SnGe2Se6 (C2/m)

This crystal was derived from SnPt2Se6 (C2/m; itself a constructed crystal) by replacing Pt by Ge.

rVV10: plane-wave DFT (our DFT code), gave the structure
r2SCAN+rVV10: meta-GGA DFT (our DFT code), relaxed for itself

Computing times, on virtual CPUs of a shared AMD EPYC server
Method | k-points | One run
rVV10 (our DFT code) | 8×8×3 | 58 s on 1 CPU
r2SCAN+rVV10 (our DFT code) | 8×8×3 | 50 s on 1 CPU
One run is the wall time to compute the 9-atom cell from scratch, at fixed geometry with those k-points, plus any analysis of its bands, orbitals and charges, which differs between methods.

The density of states is a broadened average over interpolated bands, and can be 20% or more from the value at the Fermi level itself. The geometry comes from the rVV10 functional, which tends to make lattice constants too large, by up to about 3%.

The crystal is monoclinic (C2/m). Its primitive cell in POSCAR format:
SnGe2Se6
1.0
6.055 -1.9045 0.08
6.055 1.9045 0.08
-4.2587 0 9.6124
Se Sn Ge
6 1 2
Direct
0.0008 0.0008 0.2648
0.9992 0.9992 0.7352
0.3344 0.3344 0.4136
0.6656 0.6656 0.5864
0.3212 0.3212 0.9097
0.6788 0.6788 0.0903
0 0 0
0.3321 0.3321 0.6616
0.6679 0.6679 0.3384

At 0 K, rVV10 finds no imaginary vibration at the zone centre.

Property | rVV10 | r2SCAN+rVV10
Formation energy (eV/atom) | −0.131 | −0.241
Volume per atom (Å³) | 24.78 | 24.56
Bulk modulus (GPa) | 36 | 32
Density of states at E_F (states/eV per atom) | 0.48 | 0.18
Shear modulus (GPa) | 13 | 18
Highest phonon at Γ (cm⁻¹) | 237 | 282

It has no band gap in rVV10, and the states at the Fermi level are mainly Se p. Local-orbital LDA in the program SIESTA disagrees on the volume per atom, giving 22.38 Å³.